Relaxed point defects in Li3Ga3N4 (I-42m)

Each is one defect in a periodic cell, named by the atoms that it adds and removes. Nearby atoms may have rearranged, and its site needn't be the most stable one. Unless it was free, the lattice is the bulk crystal's, which may come from another functional.

One N vacancy (Ga30Li30N39, charge +3), loosely relaxed in r2SCAN:
99
Lattice="-9.1901 4.595 0 -4.595 -9.1901 0 4.595 0 9.4209" pbc="T T T"
Li -11.345 -4.626 0.007
Li -4.6 -0.011 0.006
Li -2.33 0.017 0.021
Li -9.182 2.239 0.01
Li -4.59 2.246 0.01
N -10.532 -1.322 1.131
N -10.314 -5.836 1.159
N -5.82 -5.712 1.155
N -8.024 -3.397 1.153
N -3.416 -3.385 1.166
N -5.783 -1.186 1.17
N -1.143 -1.164 1.158
N -8.011 1.165 1.168
N -3.368 1.171 1.174
Ga -2.361 -4.583 2.341
Ga -9.221 -2.331 2.336
Ga -4.6 -2.28 2.349
Ga -6.897 -0.018 2.343
Ga -9.199 2.259 2.339
Ga -6.974 -4.482 2.372
Ga -2.28 -0.037 2.354
Ga -4.488 2.2 2.383
Ga -4.982 -6.566 2.59
Ga -11.162 -5.003 2.593
N -8.062 -5.709 3.548
N -3.539 -5.695 3.537
N -10.295 -3.552 3.539
N -5.714 -3.475 3.541
N -1.128 -3.509 3.504
N -8.109 -1.138 3.506
N -3.477 -1.103 3.533
N 1.13 -1.125 3.531
N -5.702 1.113 3.534
N -1.104 1.132 3.53
Li -2.297 -6.894 4.665
Li -6.881 -4.6 4.704
Li -2.309 -4.588 4.699
Li -9.179 -2.318 4.688
Li -6.895 -2.299 4.722
Li -4.602 -2.279 4.682
Li -2.296 -2.296 4.686
Li -0.023 -2.309 4.699
Ga -9.202 -0.015 4.687
Li -6.903 -0.024 4.678
Ga -4.589 0.006 4.713
Li -2.298 -0.002 4.712
Ga 0.022 0.015 4.719
Li -4.616 2.292 4.727
Li -2.294 -9.13 4.804
Li -4.524 -6.889 4.799
Ga -9.162 -4.621 4.78
Ga -4.612 -4.56 4.766
Li -6.891 2.279 4.766
Li -2.301 2.296 4.781
N -1.13 -5.72 5.847
N -3.468 -8.072 5.907
N -5.699 -5.716 5.893
N -8.069 -3.484 5.9
N -3.467 -3.47 5.874
N 1.097 -3.483 5.86
N -5.706 -1.102 5.885
N -1.099 -1.1 5.857
N -3.481 1.113 5.895
N -5.703 3.481 5.922
Ga -0.043 -6.889 7.024
Ga -6.895 -4.637 7.045
Ga -4.516 -2.253 7.019
Ga -6.87 0.077 7.014
Ga -4.593 -6.897 7.095
Ga -2.285 -4.598 7.054
Ga -0.007 -2.29 7.055
Ga -2.278 0.007 7.062
Ga 2.285 -0.007 7.095
Ga -4.586 2.274 7.076
N -5.744 -3.458 8.208
N -1.186 -3.404 8.238
N -3.406 -1.186 8.249
N -8.058 -1.141 8.198
N -1.151 -7.968 8.285
N -3.403 -5.784 8.251
N 1.188 -1.177 8.255
N -5.786 1.182 8.26
N -1.18 1.175 8.259
N -3.373 3.423 8.284
Ga -6.754 -2.152 9.036
Li -4.712 4.466 9.181
Ga -2.31 -6.883 9.412
Li -0.018 -6.731 9.417
Li -4.545 -4.631 9.416
Li -2.318 -4.577 9.404
Li -0.028 -4.518 9.418
Li 2.213 -4.537 9.417
Li -4.546 -2.37 9.41
Ga -2.278 -2.29 9.408
Li 0.006 -2.266 9.414
Ga 2.303 -2.274 9.419
Li -4.614 -0.033 9.401
Li -2.306 -0.016 9.416
Ga -2.296 2.258 9.419

One N vacancy (Ga30Li30N39, charge -3), loosely relaxed in r2SCAN:
99
Lattice="-9.1901 4.595 0 -4.595 -9.1901 0 4.595 0 9.4209" pbc="T T T"
Ga -6.894 -6.881 0.019
Ga -6.949 -2.281 0.006
Li -4.611 -2.274 0.001
Ga -2.279 -2.323 0.018
Li -9.215 0.001 0.032
Ga -6.848 2.272 0.017
Li -9.157 2.373 0.013
Li -13.581 -4.411 0.122
Ga -11.713 -2.524 0.135
N -10.237 -5.91 1.112
N -5.903 -5.651 1.123
N -8.051 -3.369 1.171
N -3.421 -3.398 1.173
N -10.447 -1.226 1.195
N -5.791 -1.183 1.169
N -1.148 -1.191 1.186
N -3.367 1.13 1.161
N -8 1.171 1.172
Ga -4.453 -7.029 2.244
Ga -11.621 -4.433 2.246
Ga -6.936 -4.584 2.335
Ga -4.563 2.272 2.328
Ga -2.334 -4.626 2.363
Ga -9.243 -2.303 2.362
Ga -4.611 -2.309 2.359
Ga -6.894 0.006 2.36
Ga -2.264 -0.004 2.375
Ga -9.16 2.298 2.384
N -5.729 -3.471 3.544
N -1.123 -3.496 3.529
N -8.074 -1.103 3.541
N -3.502 -1.133 3.538
N -5.7 1.103 3.541
N -8.083 -5.717 3.551
N -3.472 -5.662 3.589
N -10.264 -3.46 3.592
N 1.084 -1.206 3.622
N -1.216 1.061 3.634
Li -4.623 -6.904 4.606
Li -11.499 -4.61 4.621
Li -2.302 -6.891 4.707
Ga -9.188 -4.585 4.712
Li -6.892 -4.619 4.705
Ga -4.592 -4.593 4.71
Li -2.294 -4.587 4.711
Ga -0.001 -4.59 4.704
Li -9.178 -2.287 4.734
Li -6.893 -2.297 4.714
Li -4.608 -2.302 4.713
Li -2.308 -2.311 4.687
Li -0.056 -2.318 4.739
Li -6.898 0.008 4.72
Ga -4.602 -0.003 4.705
Li -2.329 -0.044 4.744
Ga -0.023 -0.028 4.697
Li -6.901 2.293 4.726
Li -4.613 2.303 4.706
Li -2.315 2.276 4.727
N -3.489 -8.094 5.861
N -5.712 -5.716 5.856
N -1.101 -5.7 5.879
N -8.056 -3.485 5.883
N -3.458 -3.466 5.862
N 1.109 -3.466 5.872
N -5.703 -1.102 5.871
N -1.139 -1.137 5.907
N -3.503 1.105 5.893
N -5.694 3.485 5.893
Ga -4.598 -6.898 7.016
Ga -2.292 -4.599 7.048
Ga -6.864 -4.56 7.075
Ga -9.134 -2.293 7.086
Ga -4.585 -2.306 7.062
Ga 0.005 -2.291 7.069
Ga -6.894 0.016 7.072
Ga -2.307 -0.009 7.071
Ga 2.306 0.022 7.051
Ga -4.573 2.307 7.085
N -1.17 -7.979 8.247
N -3.404 -5.805 8.199
N -5.681 -3.439 8.162
N -1.217 -3.372 8.245
N -8.023 -1.096 8.182
N -1.171 1.144 8.22
N -3.436 -1.162 8.259
N 1.211 -1.196 8.254
N -5.758 1.192 8.266
N -3.355 3.395 8.253
Li -0.087 -6.597 9.376
Li -6.604 -4.688 9.37
Li -4.529 -4.621 9.409
Li -2.352 -4.561 9.384
Li -0.027 -4.509 9.418
Li -4.754 -2.302 9.407
Li -6.918 -0.133 9.414
Li -2.302 -0.002 9.416
Li 0.037 -0.021 9.419
Li 2.416 -0.009 9.416
Li 0.043 2.214 9.363

One N vacancy (Ga30Li30N39, charge +1), loosely relaxed in r2SCAN:
99
Lattice="-9.1901 4.595 0 -4.595 -9.1901 0 4.595 0 9.4209" pbc="T T T"
Li -9.201 -0.014 0.001
Ga -11.572 -2.375 0.066
N -10.332 -5.829 1.157
N -5.823 -5.733 1.153
N -8.023 -3.397 1.162
N -3.402 -3.4 1.166
N -10.421 -1.221 1.18
N -5.784 -1.19 1.167
N -1.156 -1.171 1.158
N -8.005 1.175 1.172
N -3.395 1.17 1.166
Ga -2.299 -4.579 2.346
Ga -9.194 -2.285 2.348
Ga -4.595 -2.294 2.35
Ga -2.288 -0.019 2.345
Ga -9.188 2.286 2.344
Ga -4.738 -6.731 2.409
Ga -11.313 -4.761 2.429
Ga -6.937 -4.546 2.362
Ga -6.888 -0.011 2.353
Ga -4.546 2.244 2.368
N -8.077 -5.71 3.541
N -3.499 -5.697 3.529
N -10.294 -3.504 3.533
N -5.711 -3.48 3.535
N -1.109 -3.481 3.53
N -8.083 -1.117 3.533
N -3.475 -1.11 3.534
N 1.134 -1.104 3.519
N -5.702 1.107 3.538
N -1.094 1.128 3.515
Li -2.294 -9.172 4.744
Li -6.894 -6.887 4.725
Li -4.578 -6.887 4.731
Li -2.296 -6.893 4.692
Ga -9.179 -4.609 4.735
Li -6.89 -4.597 4.708
Ga -4.607 -4.582 4.725
Li -2.297 -4.591 4.702
Li -9.187 -2.302 4.703
Li -6.891 -2.297 4.707
Li -4.595 -2.293 4.706
Li -2.293 -2.297 4.709
Li 0.005 -2.299 4.704
Ga -9.19 -0.002 4.706
Li -6.894 -0.007 4.709
Ga -4.591 -0.003 4.713
Li -2.295 0 4.704
Ga 0.014 0.011 4.701
Li -6.886 2.287 4.729
Li -4.604 2.291 4.717
N -3.476 -8.072 5.882
N -5.708 -5.707 5.883
N -1.114 -5.71 5.869
N -8.076 -3.481 5.878
N -3.491 -3.485 5.881
N 1.11 -3.489 5.879
N -5.708 -1.113 5.879
N -1.1 -1.105 5.861
N -3.477 1.113 5.879
N -5.706 3.481 5.893
Ga -4.599 -6.892 7.066
Ga -6.896 -4.587 7.06
Ga -2.296 -4.596 7.056
Ga -9.185 -2.294 7.054
Ga -4.605 -2.289 7.067
Ga 0.006 -2.296 7.059
Ga -6.886 -0.004 7.065
Ga -2.295 -0.008 7.059
Ga 2.299 0.002 7.075
Ga -4.593 2.289 7.07
N -3.413 -5.784 8.244
N -1.191 -3.402 8.239
N -3.418 -1.184 8.244
N 1.192 -1.184 8.247
N -1.183 1.173 8.246
N -1.174 -7.99 8.264
N -5.792 -3.422 8.259
N -8.015 -1.189 8.251
N -5.773 1.176 8.252
N -3.392 3.412 8.264
Li -9.189 -4.598 9.34
Ga -2.32 -6.894 9.41
Li -0.069 -6.746 9.372
Li -6.759 -4.668 9.381
Li -4.563 -4.598 9.41
Li -2.311 -4.583 9.406
Li 0.001 -4.548 9.408
Li -4.645 -2.296 9.411
Ga -2.31 -2.295 9.409
Li -0.004 -2.285 9.416
Ga 2.304 -2.304 9.409
Li -6.899 -0.043 9.411
Li -2.306 -0.017 9.417
Li 0 -0.012 9.417
Li 2.298 -0.004 9.419
Li -4.594 2.286 9.42
Ga -2.302 2.26 9.411
Li -0.003 2.269 9.414

One N vacancy (Ga30Li30N39, charge -1), loosely relaxed in r2SCAN:
99
Lattice="-9.1901 4.595 0 -4.595 -9.1901 0 4.595 0 9.4209" pbc="T T T"
Li -9.577 -2.349 0.009
Li -9.229 -0.038 0.052
N -10.233 -5.924 1.137
N -5.914 -5.649 1.132
N -1.145 -1.199 1.14
N -3.346 1.138 1.14
N -8.072 -3.372 1.16
N -3.435 -3.399 1.167
Ga -11.847 -2.652 1.2
N -5.811 -1.184 1.155
N -7.994 1.175 1.165
N -10.478 -1.258 1.358
Ga -4.741 -6.656 2.308
Ga -11.238 -4.74 2.32
Ga -6.979 -4.53 2.345
Ga -4.623 -2.287 2.347
Ga -2.254 -0.027 2.326
Ga -4.504 2.212 2.34
Ga -9.152 2.307 2.337
Ga -2.33 -4.503 2.378
Ga -9.143 -2.282 2.398
Ga -6.876 0.007 2.352
N -8.073 -5.719 3.54
N -5.729 -3.463 3.536
N -1.097 -3.439 3.527
N -3.472 -1.106 3.518
N -5.681 1.104 3.529
N -1.099 1.145 3.488
N -8.02 3.485 3.5
N -3.51 -5.633 3.568
N -10.228 -3.507 3.592
N -8.054 -1.091 3.552
Ga 0.031 0.023 4.646
Li -6.882 -6.888 4.699
Li -4.568 -6.874 4.665
Li -2.281 -6.875 4.682
Li -11.464 -4.573 4.684
Li -6.881 -4.608 4.696
Ga -4.606 -4.563 4.749
Li -2.298 -4.566 4.707
Ga 0 -4.574 4.702
Li -9.168 -2.294 4.734
Li -6.879 -2.288 4.728
Li -4.582 -2.283 4.71
Li -2.284 -2.274 4.703
Li 0.021 -2.275 4.689
Li -6.885 0.014 4.716
Ga -4.586 -0.005 4.713
Li -2.282 0.029 4.683
Li -6.877 2.301 4.703
Li -4.602 2.293 4.701
Ga -9.159 -4.61 4.762
N -5.706 -5.73 5.849
N -1.124 -5.693 5.836
N 1.111 -3.447 5.847
N -1.095 -1.083 5.839
N -3.463 -8.079 5.852
N -8.055 -3.489 5.873
N -3.473 -3.454 5.866
N -5.703 -1.099 5.864
N -3.47 1.12 5.864
N -5.696 3.466 5.896
Ga -4.592 -6.893 7.03
Ga -2.294 -4.589 7.039
Ga -0.003 -2.286 7.043
Ga -2.305 -0.009 7.047
Ga -6.863 -4.566 7.061
Ga -9.142 -2.268 7.055
Ga -4.644 -2.316 7.085
Ga -6.932 -0.021 7.071
Ga 2.308 -0.002 7.055
Ga -4.588 2.267 7.074
N 1.08 -5.689 8.14
N -1.145 -7.999 8.247
N -3.386 -5.809 8.205
N -5.72 -3.508 8.162
N -1.238 -3.355 8.225
N -3.463 -1.151 8.241
N 1.199 -1.203 8.239
N -1.173 1.162 8.22
N -5.769 1.139 8.257
N -3.379 3.404 8.26
Li 0.043 -6.647 9.344
Li -9.161 -4.596 9.335
Ga -2.272 -6.892 9.389
Li -6.671 -4.579 9.357
Li -4.542 -4.624 9.361
Li -2.347 -4.559 9.389
Li -0.027 -4.506 9.351
Ga 2.297 -2.378 9.397
Ga -2.401 -2.272 9.396
Li -0.045 -2.268 9.409
Li -6.941 -0.383 9.406
Li -2.314 0.003 9.401
Li 0.013 -0.022 9.405
Li 2.331 -0.037 9.399
Li 0.046 2.226 9.381
Li -4.58 2.274 9.411
Ga -2.265 2.283 9.405

One N vacancy (Ga30Li30N39, charge +2, atomic moments summing to 0.5 μB), loosely relaxed in r2SCAN:
99
Lattice="-9.1901 4.595 0 -4.595 -9.1901 0 4.595 0 9.4209" pbc="T T T"
Li -4.597 -0.014 0.001
Li -2.311 0.006 0.009
Li -9.184 2.263 0.002
Li -4.593 2.252 0.002
N -10.321 -5.836 1.155
N -5.828 -5.721 1.151
N -8.026 -3.396 1.155
N -3.41 -3.395 1.166
N -10.462 -1.258 1.16
N -5.784 -1.189 1.168
N -1.149 -1.169 1.158
N -8.007 1.17 1.169
N -3.379 1.17 1.169
Ga -2.325 -4.578 2.34
Ga -9.203 -2.302 2.341
Ga -4.597 -2.287 2.349
Ga -6.891 -0.014 2.348
Ga -2.285 -0.034 2.347
Ga -9.194 2.27 2.34
Ga -6.96 -4.508 2.367
Ga -4.511 2.216 2.375
Ga -4.888 -6.626 2.516
Ga -11.215 -4.909 2.529
N -8.071 -5.708 3.544
N -3.52 -5.695 3.531
N -10.294 -3.528 3.534
N -5.713 -3.477 3.537
N -1.117 -3.494 3.518
N -8.094 -1.126 3.52
N -3.476 -1.106 3.534
N 1.134 -1.116 3.526
N -5.7 1.109 3.536
N -1.1 1.131 3.523
Li -2.295 -6.891 4.676
Li -6.886 -4.6 4.707
Ga -4.611 -4.568 4.748
Li -2.303 -4.585 4.699
Li -9.18 -2.31 4.696
Li -6.892 -2.297 4.715
Li -4.599 -2.285 4.695
Li -2.295 -2.295 4.698
Li -0.009 -2.305 4.7
Ga -9.195 -0.008 4.698
Li -6.898 -0.015 4.694
Ga -4.59 0.001 4.715
Li -2.296 -0.001 4.707
Ga 0.02 0.013 4.712
Li -4.613 2.291 4.722
Li -2.294 -9.142 4.782
Li -4.545 -6.887 4.773
Ga -9.17 -4.615 4.76
Li -6.887 2.284 4.751
Li -2.3 2.301 4.754
N -3.472 -8.071 5.895
N -5.704 -5.71 5.89
N -1.123 -5.716 5.857
N -8.073 -3.482 5.888
N -3.48 -3.476 5.877
N 1.104 -3.487 5.87
N -5.708 -1.109 5.88
N -1.099 -1.103 5.858
N -3.478 1.113 5.885
N -5.704 3.482 5.907
Ga -0.017 -6.886 7.042
Ga -4.568 -2.271 7.044
Ga -6.877 0.03 7.041
Ga -4.598 -6.895 7.082
Ga -6.895 -4.607 7.056
Ga -2.292 -4.596 7.054
Ga 0.002 -2.294 7.057
Ga -2.288 -0.002 7.059
Ga 2.29 -0.004 7.088
Ga -4.589 2.28 7.073
N -3.41 -5.783 8.246
N -5.763 -3.436 8.229
N -1.189 -3.404 8.237
N -8.035 -1.161 8.221
N -3.411 -1.185 8.243
N -1.167 -7.981 8.268
N 1.189 -1.183 8.252
N -5.78 1.18 8.254
N -1.181 1.172 8.252
N -3.385 3.414 8.269
Ga -6.875 -2.273 9.265
Li -4.64 4.542 9.271
Ga -2.316 -6.89 9.403
Li -0.042 -6.757 9.4
Li -6.772 -4.644 9.411
Li -4.56 -4.615 9.406
Li -2.321 -4.578 9.404
Li 2.253 -4.583 9.41
Li -0.015 -4.539 9.406
Li -4.592 -2.332 9.407
Ga -2.293 -2.291 9.406
Li 0.002 -2.279 9.415
Ga 2.304 -2.29 9.414
Li -4.611 -0.025 9.405
Li -2.309 -0.016 9.416
Ga -2.301 2.258 9.409

One N vacancy (Ga30Li30N39, charge -2, atomic moments summing to 0.6 μB), loosely relaxed in r2SCAN:
99
Lattice="-9.1901 4.595 0 -4.595 -9.1901 0 4.595 0 9.4209" pbc="T T T"
Li -9.667 -2.386 0.011
Li -9.246 -0.051 0.065
N -10.238 -5.907 1.145
N -5.902 -5.655 1.141
N -1.143 -1.197 1.144
N -3.346 1.139 1.14
N -8.075 -3.375 1.163
N -3.441 -3.402 1.169
Ga -11.947 -2.76 1.19
N -5.814 -1.181 1.156
N -7.995 1.179 1.163
N -10.519 -1.297 1.366
Ga -4.715 -6.688 2.333
Ga -11.28 -4.702 2.335
Ga -6.971 -4.54 2.345
Ga -4.628 -2.293 2.347
Ga -2.255 -0.022 2.33
Ga -4.509 2.23 2.338
Ga -9.152 2.306 2.343
Ga -2.346 -4.539 2.381
Ga -9.176 -2.295 2.398
Ga -6.881 0.009 2.35
N -8.062 -5.727 3.547
N -5.738 -3.452 3.542
N -1.103 -3.443 3.518
N -8.057 -1.09 3.547
N -3.478 -1.107 3.514
N -5.68 1.109 3.527
N -1.13 1.127 3.521
N -8.031 3.462 3.528
N -3.52 -5.598 3.604
N -10.195 -3.517 3.624
Li -6.88 -6.897 4.705
Li -4.566 -6.869 4.665
Li -2.281 -6.871 4.657
Li -11.458 -4.573 4.686
Li -6.873 -4.613 4.694
Li -2.3 -4.551 4.707
Ga -0.003 -4.572 4.695
Li -9.158 -2.294 4.737
Li -6.878 -2.284 4.731
Li -4.582 -2.276 4.708
Li -2.284 -2.274 4.688
Li 0.008 -2.276 4.694
Li -6.888 0.018 4.714
Ga -4.588 -0.002 4.709
Li -2.289 0.02 4.694
Ga 0.027 0.019 4.65
Li -6.879 2.304 4.703
Li -4.601 2.295 4.703
Ga -9.144 -4.612 4.775
Ga -4.603 -4.548 4.765
N -5.7 -5.737 5.841
N -1.127 -5.689 5.825
N 1.109 -3.433 5.834
N -1.103 -1.088 5.849
N -3.461 -8.079 5.852
N -8.04 -3.489 5.882
N -3.444 -3.434 5.857
N -5.698 -1.09 5.86
N -3.473 1.117 5.866
N -5.689 3.461 5.901
Ga -4.586 -6.89 7.029
Ga -2.288 -4.587 7.037
Ga -9.137 -2.259 7.048
Ga -0.002 -2.285 7.044
Ga -6.838 -4.565 7.052
Ga -4.612 -2.314 7.077
Ga -6.933 -0.001 7.065
Ga -2.298 -0.001 7.052
Ga 2.309 0 7.053
Ga -4.579 2.27 7.078
N 1.051 -5.63 8.092
N -5.636 -3.546 8.095
N -1.15 -7.999 8.231
N -3.372 -5.816 8.205
N -1.246 -3.346 8.228
N 1.202 -1.207 8.244
N -3.458 -1.136 8.241
N -1.166 1.168 8.225
N -3.371 3.398 8.245
N -5.765 1.143 8.259
Li 0.077 -6.646 9.32
Li -9.106 -4.547 9.331
Li -6.661 -4.53 9.324
Ga -2.253 -6.892 9.397
Li -4.53 -4.628 9.351
Li -2.342 -4.56 9.392
Li -0.032 -4.503 9.351
Ga 2.298 -2.387 9.407
Ga -2.419 -2.266 9.401
Li -0.052 -2.269 9.41
Li -6.966 -0.452 9.406
Li -2.317 0.014 9.4
Li 0.018 -0.02 9.407
Li 2.354 -0.04 9.398
Li 0.054 2.232 9.384
Li -4.577 2.289 9.41
Ga -2.259 2.303 9.411

One Li vacancy (Ga30Li29N40, charge -1), loosely relaxed in r2SCAN:
99
Lattice="-9.1901 4.595 0 -4.595 -9.1901 0 4.595 0 9.4209" pbc="T T T"
Li -4.59 -9.08 0
Ga -6.745 -6.895 -0.001
Li -4.599 -4.707 0
Li -11.481 -4.588 0.018
Li -6.909 -4.604 0.018
Ga -11.633 -2.296 0.001
Li -9.272 -2.292 0.011
Ga -6.92 -2.302 0
Ga -2.299 -2.298 0
Li -9.198 0.008 0.01
Li -4.589 -0.011 0.008
Ga -6.865 2.3 0.001
N -10.346 -5.788 1.173
N -5.802 -5.737 1.208
N -12.576 -3.45 1.207
N -8.031 -3.398 1.179
N -3.413 -3.411 1.167
N -10.414 -1.188 1.172
N -5.789 -1.192 1.17
N -1.184 -1.185 1.164
N -7.998 1.19 1.169
N -3.372 1.188 1.165
Ga -4.597 -6.897 2.246
Ga -2.286 0.002 2.345
Ga -4.561 2.292 2.346
Ga -11.469 -4.6 2.362
Ga -6.907 -4.585 2.365
Ga -2.308 -4.595 2.352
Ga -9.218 -2.289 2.367
Ga -4.596 -2.304 2.352
Ga 0.002 -2.291 2.351
Ga -6.895 -0.001 2.353
N -3.486 -5.706 3.524
N -5.716 -3.469 3.548
N -1.11 -3.481 3.538
N -8.086 -1.108 3.545
N -3.484 -1.113 3.535
N 1.123 -1.126 3.543
N -5.697 1.108 3.531
N -1.115 1.109 3.522
N -8.081 -5.701 3.557
N -10.294 -3.488 3.56
Li -6.886 -6.891 4.703
Li -4.599 -6.895 4.655
Li -2.297 -6.893 4.71
Ga -9.186 -4.59 4.741
Li -6.891 -4.592 4.723
Ga -4.594 -4.598 4.695
Li -2.301 -4.598 4.709
Ga -0.007 -4.596 4.724
Li -6.898 -2.294 4.725
Li -4.602 -2.296 4.715
Li -2.3 -2.3 4.709
Li 0.001 -2.297 4.71
Li -6.896 0.002 4.706
Ga -4.591 0 4.705
Li -2.299 0.001 4.703
Ga -0.004 0.001 4.685
Li -6.889 2.293 4.703
Li -4.603 2.302 4.707
Li -6.893 4.591 4.71
Li -9.192 -2.298 4.766
N -3.489 -8.087 5.862
N -5.697 -5.708 5.879
N -1.112 -5.705 5.896
N -8.074 -3.481 5.905
N -3.492 -3.482 5.881
N 1.115 -3.473 5.875
N -5.703 -1.103 5.875
N -1.115 -1.113 5.875
N -3.48 1.116 5.878
N -5.712 3.47 5.879
Ga -4.573 -6.894 7.054
Ga -6.889 -4.59 7.075
Ga -2.299 -4.602 7.07
Ga -4.612 -2.3 7.073
Ga -0.012 -2.308 7.068
Ga -6.885 0.011 7.063
Ga -2.295 0.001 7.062
Ga 2.285 -0.011 7.059
Ga -4.585 2.31 7.071
Ga -0.003 -6.895 7.178
N -1.206 -8.051 8.215
N -3.377 -5.795 8.249
N 1.17 -1.201 8.247
N -7.987 -1.143 8.214
N -5.768 1.198 8.25
N -1.172 1.181 8.249
N -5.809 -3.398 8.256
N -1.202 -3.414 8.255
N -3.422 -1.181 8.251
N -3.392 3.411 8.255
Li -4.515 -6.899 9.415
Li -4.593 -4.595 9.405
Li -0.016 -2.343 9.419
Li -6.894 -0.004 9.407
Li -2.301 -0.001 9.417
Li 2.291 0.003 9.403
Li -4.584 2.341 9.42

One Ga vacancy (Ga29Li30N40, charge -3), loosely relaxed in r2SCAN:
99
Lattice="-9.1901 4.595 0 -4.595 -9.1901 0 4.595 0 9.4209" pbc="T T T"
Li -2.334 -4.616 0.026
Ga -11.574 -2.338 0.009
Li -9.257 -2.272 0.008
Ga -6.926 -2.289 0.011
Li -4.608 -2.333 0.011
Ga -2.296 -2.301 0.016
Li -9.203 0.016 0.024
Li -4.582 -0.016 -0.001
Li -2.268 0.019 0.009
Li -9.173 2.336 0.005
N -5.926 -5.624 1.094
N -12.464 -3.57 1.106
N -3.391 1.164 1.146
N -10.312 -5.828 1.156
N -8.068 -3.361 1.177
N -3.415 -3.406 1.168
N -10.396 -1.164 1.173
N -5.794 -1.194 1.177
N -1.174 -1.193 1.16
N -7.988 1.197 1.173
Li -4.597 -6.892 1.25
Ga -11.458 -4.589 2.333
Ga -6.918 -4.606 2.331
Ga -4.543 2.276 2.326
Ga -2.301 -4.581 2.391
Ga -4.621 -2.352 2.371
Ga -9.238 -2.272 2.371
Ga 0.03 -2.245 2.37
Ga -6.893 0.003 2.36
Ga -2.294 -0.016 2.374
Li -4.61 -6.88 3.274
N -1.058 -3.425 3.549
N -3.531 -1.172 3.54
N -5.697 1.102 3.536
N -8.09 -5.713 3.554
N -3.323 -5.579 3.62
N -10.292 -3.477 3.569
N -5.733 -3.51 3.552
N -8.086 -1.097 3.556
N 1.139 -1.087 3.553
N -1.274 0.978 3.605
Li -2.315 -9.162 4.705
Ga -4.557 -4.699 4.711
Ga -9.186 -4.592 4.729
Li -6.875 -4.632 4.698
Ga 0.007 -4.565 4.732
Li -2.262 -4.499 4.742
Li -4.63 -2.366 4.721
Li -6.915 -2.314 4.719
Li -2.297 -2.297 4.715
Li 0.027 -2.226 4.724
Li -2.333 -0.096 4.733
Li -6.894 0.005 4.723
Ga -4.602 -0.031 4.7
Ga -0.038 0.107 4.7
Li -2.22 2.244 4.734
Li -6.872 2.313 4.702
Li -4.564 2.286 4.701
Li -2.372 -6.845 4.751
Li -9.234 -2.286 4.778
N -3.458 -8.112 5.894
N -5.737 -5.69 5.888
N -1.082 -5.677 5.93
N -8.09 -3.474 5.908
N -3.492 -3.465 5.906
N 1.135 -3.46 5.894
N -5.72 -1.116 5.883
N -1.106 -1.12 5.91
N -3.503 1.083 5.893
N -5.698 3.466 5.886
Ga -4.589 -6.892 6.934
Ga -6.884 -4.58 7.056
Ga -2.311 -4.594 7.067
Ga -4.595 -2.3 7.07
Ga -0.01 -2.287 7.077
Ga -6.882 0.003 7.084
Ga -2.289 -0.005 7.067
Ga 2.292 -0.012 7.07
Ga -4.586 2.285 7.067
Ga 0.002 -6.885 7.195
N -1.199 -8.034 8.241
N -3.425 -5.793 8.19
N -5.774 -3.394 8.229
N -1.211 -3.383 8.248
N -1.173 1.167 8.226
N -3.386 3.384 8.233
N -7.98 -1.156 8.25
N -3.428 -1.164 8.26
N 1.187 -1.202 8.264
N -5.772 1.188 8.264
Li -4.532 -6.924 9.349
Ga -2.216 -6.851 9.4
Li -0.057 -4.663 9.395
Li -6.808 -4.636 9.395
Li -4.597 -4.599 9.398
Li -2.404 -4.558 9.394
Li -9.138 -4.528 9.395
Li -2.3 0 9.418
Ga -2.259 2.285 9.408
